Relaxed point defects in Sr4Ta2O9 (P-3c1)

Each is one defect in a periodic cell, named by the atoms that it adds and removes. Nearby atoms may have rearranged, and its site needn't be the most stable one. Unless it was free, the lattice is the bulk crystal's, which may come from another functional.

One interstitial Na atom (NaO54Sr24Ta12, charge -1), loosely relaxed in r2SCAN:
91
Lattice="8.8567 5.1134 0 0 10.2268 0 0 0 15.1723" pbc="T T T"
O 3.125 3.38 0.682
O 1.402 5.884 0.683
O 4.428 6.123 0.68
Na 0.028 0.018 1.006
Sr 3.157 8.496 0.988
Sr 8.839 8.707 0.987
Sr 5.816 13.524 0.987
O 6.356 8.571 1.334
O 4.28 10.714 1.333
O 7.176 11.442 1.334
Ta 2.985 5.128 1.448
Ta 5.937 10.243 2.231
O 0.328 1.728 2.516
O 7.256 4.534 2.516
O 1.366 9.129 2.518
O 1.704 4.332 2.92
O 4.315 4.416 2.921
O 2.938 6.637 2.92
Sr 2.951 1.969 2.974
Sr 0.266 6.738 2.973
Sr 5.74 6.68 2.974
Ta 0.033 10.242 3.554
O 5.059 9.032 3.697
O 7.424 10.087 3.697
O 5.326 11.607 3.697
Ta 2.987 5.131 4.449
Sr 0.123 3.233 4.666
Sr 6.06 3.597 4.667
O 7.52 6.255 4.739
Sr 2.776 8.556 4.667
O 1.695 10.87 4.739
O 8.592 13.603 4.737
O 3.179 3.405 5.206
O 1.395 5.828 5.201
O 4.385 6.162 5.203
Ta 5.936 10.242 5.263
Ta 0.033 10.242 6.133
O 7.242 9.216 6.216
O 4.395 9.626 6.218
O 6.173 11.885 6.218
Sr 6.134 6.943 6.724
Sr 2.982 11.723 6.722
Sr 8.695 12.059 6.721
O 0.372 1.795 6.885
O 7.178 4.535 6.886
O 1.403 9.055 6.88
O 2.724 3.421 8.309
O 4.591 5.758 8.308
O 1.633 6.205 8.309
Sr 5.727 3.342 8.358
Sr 0.067 3.647 8.358
Sr 3.16 8.397 8.358
O 5.641 8.579 8.939
O 7.523 10.819 8.937
O 4.643 11.329 8.938
Ta 2.984 5.128 9.094
Ta 5.936 10.242 9.838
O 0.173 1.773 9.938
O 7.296 4.374 9.938
O 1.484 9.245 9.936
Sr 2.912 1.968 10.52
Sr 5.755 6.647 10.52
Sr 0.283 6.771 10.519
O 4.193 4.17 10.568
O 1.548 4.561 10.57
O 3.21 6.656 10.569
Ta 0.032 10.243 10.603
O 6.606 8.898 11.39
O 4.437 10.335 11.389
O 6.765 11.495 11.387
Ta 2.984 5.128 12.096
Sr 0.052 3.154 12.208
Sr 6.162 3.577 12.209
O 7.608 5.948 12.163
Sr 2.74 8.655 12.21
O 1.382 10.942 12.164
O 8.82 13.838 12.162
O 2.648 3.405 12.804
O 4.647 5.7 12.802
O 1.659 6.282 12.804
Ta 5.936 10.242 12.863
Ta 0.032 10.243 13.546
O 4.686 9.074 13.768
O 7.574 9.745 13.767
O 5.55 11.91 13.767
Sr 6.066 7.077 14.321
Sr 3.132 11.711 14.321
Sr 8.612 11.937 14.323
O 8.782 6.818 14.486
O 1.546 9.487 14.487
O 7.478 14.42 14.486

One interstitial Na atom (NaO54Sr24Ta12, charge -3), loosely relaxed in r2SCAN:
91
Lattice="8.8567 5.1134 0 0 10.2268 0 0 0 15.1723" pbc="T T T"
Na 8.65 5.232 0.658
O 6.301 8.495 0.725
O 4.371 10.843 0.676
O 7.304 11.277 0.728
Sr 8.853 8.673 0.811
Sr 5.891 13.482 0.819
Sr 2.868 8.647 1.045
O 3.545 3.535 1.51
O 1.395 5.465 1.496
O 4.145 6.416 1.46
Ta 5.94 10.184 1.504
O 0.621 8.64 1.894
O 7.147 4.614 2.396
Ta 3.052 5.162 2.361
O 8.774 6.823 2.447
Sr 6.133 6.97 2.931
O 4.739 9.314 2.977
O 7.398 9.596 3.008
O 5.817 11.751 2.984
Sr 8.705 11.783 2.997
Sr 3.25 11.831 3.068
Ta 0.181 10.118 3.175
O 4.511 5.324 3.948
O 2.168 6.393 3.935
O 2.382 3.779 3.95
Ta 6.006 10.231 4.501
Sr 0.052 3.084 4.64
Sr 6.251 3.622 4.587
O 0.104 8.712 4.652
O 1.407 11.007 4.738
O 7.646 5.897 4.809
Sr 2.882 8.712 4.762
O 6.261 8.502 5.236
O 4.361 10.829 5.245
O 7.318 11.357 5.25
Ta 2.998 5.147 5.386
Ta 0.079 0.049 6.189
O 4.273 3.963 6.259
O 1.344 4.664 6.277
O 3.417 6.803 6.317
Sr 2.867 1.938 6.72
Sr 5.866 6.579 6.72
Sr 0.294 6.911 6.737
O 7.399 4.289 6.935
O 1.557 9.249 6.898
O 0.244 1.76 7.003
O 5.837 8.508 8.249
O 7.511 11.035 8.27
O 4.499 11.225 8.259
Sr 5.736 3.374 8.477
Sr 0.147 3.678 8.512
Sr 3.144 8.352 8.529
O 2.61 3.468 8.936
O 4.652 5.609 8.956
O 1.749 6.305 8.964
Ta 5.945 10.247 9.026
Ta 3.008 5.129 9.861
O 8.519 6.929 9.979
O 1.76 9.672 9.993
O 7.53 14.153 9.977
Sr 5.955 7.141 10.522
O 4.638 9.49 10.492
O 7.249 9.52 10.512
Sr 3.215 11.79 10.524
O 5.927 11.762 10.508
Ta 0.027 0.03 10.623
Sr 8.639 11.833 10.555
O 3.828 3.903 11.321
O 1.484 4.975 11.315
O 3.612 6.493 11.317
Ta 5.939 10.271 12.035
O 7.18 5.758 12.137
O 1.389 1.197 12.16
Sr 8.792 8.35 12.223
O 0.329 8.504 12.165
Sr 2.849 8.71 12.248
Sr 6.126 13.714 12.204
O 5.855 8.527 12.766
O 7.461 11.083 12.806
O 4.447 11.174 12.763
Ta 2.937 5.116 12.894
Ta 0.006 0.045 13.226
O 1.701 4.005 13.832
O 4.525 4.586 13.808
O 2.6 6.756 13.789
Sr 2.746 1.739 14.316
Sr 5.928 6.635 14.285
O 8.516 6.868 14.318
O 1.626 9.693 14.333
O 7.504 14.267 14.304
Sr 0.183 7.124 14.401

One interstitial Na atom (NaO54Sr24Ta12, charge -2, atomic moments summing to 0.8 μB), loosely relaxed in r2SCAN:
91
Lattice="8.8567 5.1134 0 0 10.2268 0 0 0 15.1723" pbc="T T T"
Sr 0.008 3.411 0.459
Sr 5.898 3.417 0.458
Sr 2.949 8.513 0.461
O 3.606 3.527 1.354
O 1.253 5.341 1.353
O 4 6.473 1.354
O 6.557 8.635 1.394
O 4.199 10.454 1.394
O 6.954 11.588 1.393
O 0.988 1.371 1.473
O 7.175 5.28 1.477
O 0.696 8.685 1.474
Ta 2.953 5.114 2.223
Ta 5.904 10.227 2.259
Ta 0.001 0 2.595
Sr 2.979 1.744 2.979
Sr 0.02 6.774 2.979
Sr 5.857 6.822 2.981
O 2.178 3.87 3.744
O 4.417 5.065 3.744
O 2.262 6.407 3.745
O 5.142 8.971 3.787
O 7.373 10.194 3.786
O 5.198 11.514 3.785
O 7.957 6.396 3.953
O 1.561 10.371 3.958
O 8.199 13.918 3.955
Sr 0.003 3.379 4.621
Sr 5.929 3.424 4.618
Sr 2.925 8.536 4.617
Ta 2.953 5.114 5.306
Ta 5.904 10.226 5.339
Ta 0 0 5.423
O 3.987 3.753 6.162
O 1.257 4.898 6.162
O 3.614 6.691 6.161
O 6.97 8.902 6.216
O 4.223 9.965 6.216
O 6.518 11.812 6.215
O 0.662 1.626 6.263
O 7.115 4.877 6.257
O 1.076 8.838 6.258
Sr 5.905 6.861 7.152
Sr 2.99 11.909 7.154
Sr 8.817 11.909 7.151
Sr 0.046 3.315 8.107
Sr 5.962 3.496 8.104
Sr 2.847 8.528 8.102
O 7.692 6.471 8.847
O 1.758 10.554 8.846
O 8.264 13.654 8.84
O 2.353 3.531 8.981
O 4.621 5.386 8.981
O 1.88 6.423 8.981
O 5.172 8.672 9.058
O 7.614 10.371 9.057
O 4.923 11.636 9.058
Ta 8.856 5.113 9.778
Ta 2.951 5.114 9.87
Ta 5.903 10.226 9.908
Sr 2.9 1.674 10.581
Sr 5.956 6.788 10.58
Sr 8.852 11.992 10.578
O 0.594 1.542 11.096
O 7.223 4.856 11.092
O 1.029 8.939 11.1
O 3.627 3.811 11.427
O 1.485 5.179 11.425
O 3.74 6.35 11.425
O 6.561 8.922 11.469
O 4.444 10.308 11.47
O 6.702 11.448 11.469
Sr 3.029 8.519 12.204
Sr 8.819 8.594 12.207
Sr 5.86 13.569 12.206
Ta 8.854 5.115 12.386
Ta 2.95 5.114 12.94
Ta 5.901 10.227 12.987
O 8.096 6.649 13.594
O 1.706 10.124 13.586
O 7.907 13.919 13.593
O 1.883 3.766 13.815
O 4.653 4.867 13.814
O 2.315 6.714 13.812
O 4.851 8.877 13.867
O 7.595 9.992 13.867
O 5.259 11.812 13.866
Sr 5.926 6.821 14.684
Sr 2.941 11.91 14.684
Sr 8.842 11.95 14.684
Na 0.001 0.001 15.07

One interstitial Na atom (NaO54Sr24Ta12, charge +1), loosely relaxed in r2SCAN:
91
Lattice="8.8567 5.1134 0 0 10.2268 0 0 0 15.1723" pbc="T T T"
O 4.388 5.971 0.65
O 2.963 3.26 0.709
O 1.352 5.852 0.702
Sr 3.235 8.377 0.857
Sr 8.672 8.802 0.915
Na 1.448 10.99 0.945
Sr 5.781 13.466 0.885
O 6.198 8.546 1.336
Ta 2.918 5.034 1.434
O 4.141 10.676 1.385
O 7.098 11.379 1.359
Ta 5.828 10.221 2.253
O 1.275 9.191 2.354
O 0.234 1.719 2.469
O 7.145 4.536 2.454
O 4.225 4.33 2.925
O 2.95 6.623 2.892
Sr 0.228 6.663 2.947
Sr 5.624 6.66 2.944
O 1.618 4.362 2.963
Sr 2.998 2.046 3.083
Ta 8.771 5.096 3.23
O 5.018 9.005 3.74
O 7.37 10.051 3.704
O 5.272 11.598 3.727
Ta 2.941 5.152 4.449
Sr 0.072 3.176 4.648
Sr 2.698 8.584 4.634
Sr 6.031 3.613 4.685
O 7.621 6.076 4.716
O 1.424 10.814 4.693
O 8.63 13.816 4.666
O 2.974 3.412 5.224
O 4.475 6.01 5.158
O 1.444 6.053 5.178
Ta 5.916 10.223 5.279
Ta 0.025 0.023 6.178
O 7.202 9.151 6.211
O 4.331 9.657 6.209
O 6.211 11.881 6.193
Sr 6.084 6.94 6.742
Sr 2.991 11.746 6.784
Sr 8.68 12.05 6.775
O 0.307 1.727 6.945
O 7.252 4.5 6.923
O 1.353 9.116 6.911
O 2.669 3.423 8.295
O 4.595 5.747 8.275
O 1.636 6.235 8.299
Sr 0.028 3.651 8.446
Sr 3.163 8.409 8.413
Sr 5.754 3.35 8.462
O 7.509 10.858 8.929
O 4.637 11.348 8.945
O 5.639 8.601 8.964
Ta 2.98 5.131 9.07
Ta 5.936 10.271 9.862
O 0.175 1.775 9.99
O 7.313 4.401 10.007
O 1.49 9.266 9.969
Sr 2.896 1.984 10.507
O 4.202 4.17 10.515
Sr 5.788 6.649 10.54
O 3.226 6.661 10.542
Sr 0.297 6.783 10.535
O 1.554 4.578 10.556
Ta 0.058 10.256 10.702
O 6.639 8.904 11.4
O 4.462 10.387 11.434
O 6.811 11.474 11.404
Ta 3.007 5.153 12.06
Sr 0.097 3.125 12.249
Sr 2.748 8.669 12.209
O 1.39 10.955 12.222
Sr 6.194 13.798 12.211
O 8.854 13.837 12.227
O 7.633 5.951 12.264
O 2.701 3.415 12.754
O 4.679 5.696 12.758
O 1.7 6.293 12.81
Ta 6.001 10.195 12.878
Ta 0.023 10.217 13.674
O 4.736 9.033 13.768
O 7.627 9.708 13.813
O 5.643 11.883 13.795
Sr 3.248 11.725 14.089
Sr 6.077 6.963 14.312
Sr 8.629 11.953 14.285
O 1.623 9.485 14.485
O 7.443 14.386 14.495
O 8.848 6.807 14.573

One interstitial H atom (HO54Sr24Ta12, charge -1), loosely relaxed in r2SCAN:
91
Lattice="8.8567 5.1134 0 0 10.2268 0 0 0 15.1723" pbc="T T T"
O 4.238 10.703 0.725
O 7.206 11.239 0.695
O 6.27 8.448 0.76
Sr 8.826 8.648 0.831
Sr 5.896 13.499 0.865
Sr 2.844 8.463 0.96
O 3.472 3.463 1.393
O 1.374 5.493 1.4
O 4.161 6.324 1.377
Ta 5.873 10.146 1.515
O 0.42 8.575 1.609
O 0.343 1.598 2.269
Ta 3.014 5.098 2.28
O 7.064 4.7 2.375
H 2.027 9.822 2.654
Ta 0.064 10.013 2.858
O 5.752 11.729 2.937
Sr 6.006 6.97 2.961
O 4.744 9.247 3.017
O 7.374 9.564 2.989
Sr 8.694 11.715 2.984
Sr 3.152 11.811 3.014
O 2.322 3.787 3.841
O 4.463 5.23 3.85
O 2.182 6.405 3.829
O 0.058 8.733 4.412
Ta 5.968 10.213 4.509
Sr 0.045 3.041 4.575
Sr 6.201 3.585 4.582
O 7.594 5.921 4.667
Sr 2.807 8.709 4.706
O 1.375 10.979 4.663
O 4.321 10.815 5.229
O 7.269 11.399 5.195
Ta 2.973 5.147 5.316
O 6.3 8.532 5.292
Ta 0.048 0.047 6.012
O 4.207 3.937 6.203
O 1.308 4.673 6.191
O 3.44 6.788 6.234
Sr 2.832 1.913 6.701
Sr 5.88 6.601 6.727
Sr 0.21 6.912 6.719
O 1.455 9.175 6.796
O 7.37 14.46 6.775
O 0.18 1.717 6.916
O 5.817 8.497 8.29
O 7.465 11.048 8.278
O 4.444 11.201 8.267
Sr 5.734 3.371 8.388
Sr 0.09 3.664 8.409
Sr 3.092 8.368 8.432
O 2.524 3.477 8.947
O 4.639 5.571 8.972
O 1.741 6.338 8.965
Ta 5.905 10.25 9.038
Ta 2.974 5.129 9.855
O 8.472 6.873 9.901
O 1.678 9.746 9.899
O 7.578 14.194 9.889
Sr 5.909 7.156 10.538
O 4.621 9.475 10.522
O 7.238 9.559 10.534
Sr 3.205 11.811 10.52
O 5.863 11.782 10.505
Ta 0.002 0.046 10.606
Sr 8.611 11.828 10.552
O 3.773 3.899 11.333
O 1.451 5.021 11.333
O 3.601 6.499 11.337
Ta 5.917 10.285 12.047
O 1.182 1.035 12.135
O 7.405 5.705 12.122
O 0.254 8.768 12.138
Sr 8.777 8.315 12.192
Sr 2.783 8.744 12.211
Sr 6.136 13.744 12.172
O 5.998 8.538 12.787
O 4.345 11.076 12.761
O 7.356 11.271 12.784
Ta 2.911 5.141 12.884
Ta 8.844 5.168 13.594
O 1.688 3.982 13.796
O 4.527 4.616 13.77
O 2.548 6.795 13.791
Sr 2.822 1.806 14.376
Sr 5.866 6.653 14.357
O 8.484 6.86 14.375
O 1.643 9.742 14.373
O 7.5 14.275 14.352
Sr 0.127 7.04 14.49

One O vacancy (O53Sr24Ta12), relaxed in HSE06:
89
Lattice="-8.8434 -5.1057 0 8.8434 -5.1057 0 0 0 15.2233" pbc="T T T"
Sr -5.868 -6.795 0.433
Sr 0.026 -6.831 0.447
Sr 5.91 -6.789 0.437
O -2.26 -6.666 1.418
O 3.626 -6.689 1.421
O -4.634 -4.875 1.417
O 1.261 -4.902 1.415
O 7.125 -4.868 1.441
O -1.9 -3.719 1.419
O 3.995 -3.733 1.409
O 0.718 -1.584 1.427
O 1.072 -8.865 1.467
Ta -2.934 -5.089 2.273
Ta 2.967 -5.1 2.268
Ta 0.008 -0.037 2.276
Sr -2.927 -8.497 3.034
Sr 2.95 -8.502 3.045
Sr 0.023 -3.409 3.024
O -0.697 -8.929 3.831
O -3.668 -6.356 3.802
O 2.235 -6.357 3.804
O -1.477 -5.089 3.805
O 4.424 -5.096 3.799
O -3.673 -3.832 3.808
O 2.241 -3.825 3.794
O -0.695 -1.256 3.773
Sr -5.891 -6.786 4.559
Sr 0.02 -6.777 4.58
Sr -2.925 -1.69 4.57
Ta 0.008 -10.148 5.328
Ta -2.933 -5.096 5.336
Ta 2.967 -5.085 5.331
O 1.072 -1.32 6.136
O 0.719 -8.601 6.176
O -1.898 -6.464 6.19
O 3.993 -6.453 6.19
O -4.633 -5.313 6.192
O 1.261 -5.28 6.184
O 7.124 -5.317 6.162
O -2.263 -3.518 6.191
O 3.629 -3.498 6.178
Sr -2.933 -8.501 7.166
Sr -5.867 -3.391 7.171
Sr 0.025 -3.354 7.156
Sr -5.867 -6.786 8.031
Sr 0.021 -6.774 8.042
Sr 5.915 -6.789 8.034
O -1.006 -8.827 9.015
O -3.595 -6.666 9.023
O 2.301 -6.665 9.022
O -7.12 -4.881 9.021
O -1.228 -4.875 9.021
O 4.669 -4.877 9.018
O -3.958 -3.722 9.025
O 1.939 -3.72 9.018
O -0.642 -1.559 9.013
Ta 0.023 -10.194 9.879
Ta -2.926 -5.089 9.883
Ta 2.969 -5.087 9.88
Sr -2.925 -8.496 10.63
Sr 2.969 -8.493 10.634
Sr 0.023 -3.389 10.627
O 0.75 -8.933 11.413
O -2.196 -6.358 11.414
O 3.703 -6.356 11.412
O -4.386 -5.09 11.416
O 1.508 -5.094 11.412
O 7.404 -5.094 11.412
O -2.191 -3.829 11.418
O 3.701 -3.828 11.412
O 0.753 -1.251 11.412
Sr -5.873 -6.796 12.193
Sr 0.021 -6.796 12.2
Sr -2.925 -1.691 12.197
Ta -8.82 -5.097 12.946
Ta -2.926 -5.096 12.948
Ta 2.969 -5.098 12.945
O -0.642 -8.627 13.812
O -3.96 -6.462 13.806
O 1.941 -6.467 13.806
O -7.121 -5.304 13.805
O -1.228 -5.313 13.811
O 4.669 -5.306 13.806
O -3.592 -3.518 13.808
O 2.299 -3.521 13.802
O -1.005 -1.358 13.81
Sr -2.928 -8.501 14.793
Sr -5.867 -3.4 14.797
Sr 0.02 -3.411 14.785
